Relaxed surfaces of TaPd6Pt (I4/mmm)

Miller indices refer to the conventional cell with roughly a = 4.0 Å, c = 15.8 Å. A slab's termination, or an adsorbate's site, needn't be the most stable one. Unless it was free, the lattice is the bulk crystal's, which may come from another functional.

A (001) slab (6 Pd, 1 Pt and 1 Ta atoms), relaxed in RPBE with the first 4 atoms held:
8
Lattice="4.0097 0 0 0 4.0097 0 0 0 20.806" pbc="T T F"
Pd 0 0 6.227
Pd 2.005 2.005 6.281
Pd 2.005 0 8.274
Pd 0 2.005 8.274
Ta 0 0 10.184
Pt 2.005 2.005 10.204
Pd 2.005 0 12.079
Pd 0 2.005 12.079

A (001) slab with H added as an adsorbate (1 H, 12 Pd, 2 Pt and 2 Ta atoms), relaxed in RPBE with the first 8 atoms held:
17
Lattice="4.0097 4.0097 0 -4.0097 4.0097 0 0 0 20.806" pbc="T T F"
Pd 0 2.005 6.231
Pd -2.005 4.01 6.231
Pd 2.005 4.01 6.231
Pd 0 6.014 6.231
Ta 0 0 8.116
Pt -2.005 2.005 8.116
Pt 2.005 2.005 8.116
Ta 0 4.01 8.116
Pd 0 2.005 10.043
Pd -2.005 4.01 10.03
Pd 0 6.014 10.043
Pd 2.005 4.01 10.062
Pd -2.005 2.011 12.062
Pd -3.993 4.01 12.123
Pd -0.017 4.01 12.123
Pd -2.005 6.008 12.062
H -2.005 4.01 12.305

A (001) slab with H added as an adsorbate (1 H, 12 Pd, 2 Pt and 2 Ta atoms), relaxed in RPBE with the first 8 atoms held:
17
Lattice="4.0097 4.0097 0 -4.0097 4.0097 0 0 0 20.806" pbc="T T F"
Pd 0 2.005 6.231
Pd -2.005 4.01 6.231
Pd 2.005 4.01 6.231
Pd 0 6.014 6.231
Ta 0 0 8.116
Pt -2.005 2.005 8.116
Pt 2.005 2.005 8.116
Ta 0 4.01 8.116
Pd -0.005 2.012 10.041
Pd -1.998 4.005 10.041
Pd 2.008 4.011 10.037
Pd 0.001 6.018 10.037
Pd -2.003 2.007 12.042
Pd 0.027 0.027 12.093
Pd 2.026 2.026 12.073
Pd 0.001 4.011 12.089
H 3.035 3.035 13.039

A (001) slab with H added as an adsorbate (1 H, 12 Pd, 2 Pt and 2 Ta atoms), relaxed in RPBE with the first 8 atoms held:
17
Lattice="4.0097 4.0097 0 -4.0097 4.0097 0 0 0 20.806" pbc="T T F"
Pd 0 2.005 6.231
Pd -2.005 4.01 6.231
Pd 2.005 4.01 6.231
Pd 0 6.014 6.231
Ta 0 0 8.116
Pt -2.005 2.005 8.116
Pt 2.005 2.005 8.116
Ta 0 4.01 8.116
Pd 0 2.019 10.044
Pd -1.99 4.01 10.044
Pd 1.99 4.01 10.044
Pd 0 6 10.044
Pd 0 0 12.062
Pd -2.005 2.005 12.056
Pd 2.005 2.005 12.056
Pd 0 4.01 12.104
H 0 0 13.607

A (001) slab with CO added as an adsorbate (1 C, 1 O, 12 Pd, 2 Pt and 2 Ta atoms), relaxed in RPBE with the first 8 atoms held:
18
Lattice="4.0097 4.0097 0 -4.0097 4.0097 0 0 0 20.806" pbc="T T F"
Pd 0 2.005 6.231
Pd -2.005 4.01 6.231
Pd 2.005 4.01 6.231
Pd 0 6.014 6.231
Ta 0 0 8.116
Pt -2.005 2.005 8.116
Pt 2.005 2.005 8.116
Ta 0 4.01 8.116
Pd 1.994 4.01 10.031
Pd 0.001 6.003 10.031
Pd -0.007 2.007 10.052
Pd -2.002 4.003 10.052
Pd -1.999 2.01 12.035
Pd 0 4.009 12.084
Pd -1.973 6.045 12.105
Pd -3.987 4.031 12.154
C -0.975 7.036 13.55
O -1.006 7.002 14.723

A (001) slab with CO added as an adsorbate (1 C, 1 O, 12 Pd, 2 Pt and 2 Ta atoms), relaxed in RPBE with the first 8 atoms held:
18
Lattice="4.0097 4.0097 0 -4.0097 4.0097 0 0 0 20.806" pbc="T T F"
Pd 0 2.005 6.231
Pd -2.005 4.01 6.231
Pd 2.005 4.01 6.231
Pd 0 6.014 6.231
Ta 0 0 8.116
Pt -2.005 2.005 8.116
Pt 2.005 2.005 8.116
Ta 0 4.01 8.116
Pd 0 2.004 10.036
Pd -2.004 4.01 10.008
Pd 0 6.015 10.036
Pd 2.004 4.01 10.076
Pd -2.005 2.067 12.09
Pd -3.999 4.01 12.129
Pd -0.012 4.01 12.13
Pd -2.005 5.952 12.09
C -2.004 4.01 13.137
O -2.006 4.01 14.336

A (001) slab with CO added as an adsorbate (1 C, 1 O, 12 Pd, 2 Pt and 2 Ta atoms), relaxed in RPBE with the first 8 atoms held:
18
Lattice="4.0097 4.0097 0 -4.0097 4.0097 0 0 0 20.806" pbc="T T F"
Pd 0 2.005 6.231
Pd -2.005 4.01 6.231
Pd 2.005 4.01 6.231
Pd 0 6.014 6.231
Ta 0 0 8.116
Pt -2.005 2.005 8.116
Pt 2.005 2.005 8.116
Ta 0 4.01 8.116
Pd 0 2.005 10.045
Pd -2.005 4.009 10.045
Pd 2.005 4.01 10.045
Pd 0 6.014 10.045
Pd -2.005 2.005 12.038
Pd 0 0 12.092
Pd 2.005 2.005 12.13
Pd 0 4.01 12.092
C 2.005 2.005 14.016
O 2.005 2.005 15.171
